Relaxed structures: Fm-3m PbS(100) on R-3m CuGaO2(01-12)

2 cells of PbS(100) on 2 of CuGaO2(01-12), with [010] along [2-1-10]; the film is strained by +0.5% and −0.4% in the plane and +0.2% along its normal. The learned potential PET-MAD placed the film on the substrate, for up to three pairs of terminations. DFT then relaxed up to 6 Å on each side of the interface, with the rest of the substrate held and the rest of the film rigid, and the same atoms of each slab alone.

The interface (18 Cu, 18 Ga, 36 O, 16 Pb and 16 S atoms), relaxed in r2SCAN+rVV10:
104
Lattice="5.92 0 0 0 5.9763 0 0 0 57.6" pbc="T T F"
O 2.959 1.851 6.971
O 5.919 1.851 6.971
Cu 0.001 0.082 7.54
Cu 2.961 0.082 7.54
Ga 1.479 2.864 7.558
Ga 4.439 2.864 7.558
O 0.001 4.229 7.925
O 2.961 4.229 7.925
O 1.481 2.615 9.475
O 4.441 2.615 9.475
Ga 0 3.848 9.909
Ga 2.96 3.848 9.909
Cu 1.483 0.838 9.976
Cu 4.442 0.838 9.976
O 1.481 5.037 10.449
O 4.441 5.037 10.449
O 0 3.352 11.848
O 2.96 3.352 11.848
Cu 0 1.578 12.377
Cu 2.96 1.578 12.377
Ga 1.48 4.566 12.377
Ga 4.44 4.566 12.377
O 0 5.78 12.906
O 2.96 5.78 12.906
O 1.48 4.085 14.304
O 4.44 4.085 14.304
Cu 1.48 2.311 14.833
Cu 4.44 2.311 14.833
Ga 0 5.299 14.833
Ga 2.96 5.299 14.833
O 1.48 0.537 15.363
O 4.44 0.537 15.363
O 0 4.818 16.76
O 2.96 4.818 16.76
Ga 1.48 0.056 17.29
Ga 4.44 0.056 17.29
Cu 0 3.044 17.29
Cu 2.96 3.044 17.29
O 0 1.27 17.819
O 2.96 1.27 17.819
O 1.48 5.551 19.217
O 4.44 5.551 19.217
Ga 0 0.789 19.746
Ga 2.96 0.789 19.746
Cu 1.48 3.777 19.746
Cu 4.44 3.777 19.746
O 1.48 2.003 20.276
O 4.44 2.003 20.276
O 0 0.308 21.673
O 2.96 0.308 21.673
Ga 1.48 1.522 22.203
Ga 4.44 1.522 22.203
Cu 0 4.51 22.203
Cu 2.96 4.51 22.203
O 2.966 2.732 22.72
O 5.913 2.732 22.721
O 4.439 1.04 24.137
O 1.48 1.071 24.133
Cu 4.441 5.238 24.647
Cu 1.478 5.268 24.575
Ga 2.974 2.269 24.654
Ga 5.903 2.263 24.659
O 1.478 3.496 25.071
O 4.439 3.462 25.165
O 0.026 1.847 26.637
O 2.927 1.857 26.632
Cu 0.028 0.037 27.014
Cu 2.923 0.044 26.983
Ga 1.478 3.24 26.961
Ga 4.437 3.081 27.173
O 2.962 4.267 27.526
O 5.911 4.253 27.531
S 4.395 2.471 29.729
Pb 4.285 5.484 29.722
Pb 1.339 2.502 29.956
S 1.413 5.75 30.014
S 1.37 2.658 32.702
S 4.343 5.54 32.725
Pb 1.374 5.617 32.734
Pb 4.33 2.617 32.754
Pb 1.376 2.614 35.763
S 4.336 2.614 35.763
S 1.376 5.602 35.763
Pb 4.336 5.602 35.763
S 1.376 2.614 38.741
Pb 4.336 2.614 38.741
Pb 1.376 5.602 38.741
S 4.336 5.602 38.741
Pb 1.376 2.614 41.719
S 4.336 2.614 41.719
S 1.376 5.602 41.719
Pb 4.336 5.602 41.719
S 1.376 2.614 44.697
Pb 4.336 2.614 44.697
Pb 1.376 5.602 44.697
S 4.336 5.602 44.697
Pb 1.38 2.611 47.806
S 4.342 2.604 47.849
S 1.382 5.592 47.849
Pb 4.34 5.599 47.806
S 1.385 2.604 50.579
Pb 4.336 2.614 50.622
Pb 1.376 5.602 50.622
S 4.345 5.592 50.579

The strained slab of Fm-3m PbS(100) alone (16 Pb and 16 S atoms), relaxed in r2SCAN+rVV10:
32
Lattice="5.92 0 0 0 5.9763 0 0 0 34.56" pbc="T T F"
Pb 1.343 2.667 6.911
S 4.354 2.679 6.937
S 1.344 5.519 6.94
Pb 4.346 5.535 6.91
S 1.367 2.611 9.696
Pb 4.327 2.613 9.728
Pb 1.365 5.587 9.729
S 4.328 5.587 9.695
Pb 1.363 2.61 12.813
S 4.323 2.61 12.813
S 1.363 5.598 12.813
Pb 4.323 5.598 12.813
S 1.363 2.61 15.792
Pb 4.323 2.61 15.792
Pb 1.363 5.598 15.792
S 4.323 5.598 15.792
Pb 1.363 2.61 18.77
S 4.323 2.61 18.77
S 1.363 5.598 18.77
Pb 4.323 5.598 18.77
S 1.363 2.61 21.748
Pb 4.323 2.61 21.748
Pb 1.363 5.598 21.748
S 4.323 5.598 21.748
Pb 1.366 2.606 24.857
S 4.329 2.6 24.9
S 1.369 5.588 24.9
Pb 4.326 5.594 24.857
S 1.371 2.6 27.63
S 4.331 5.588 27.63
Pb 4.323 2.61 27.673
Pb 1.363 5.598 27.673
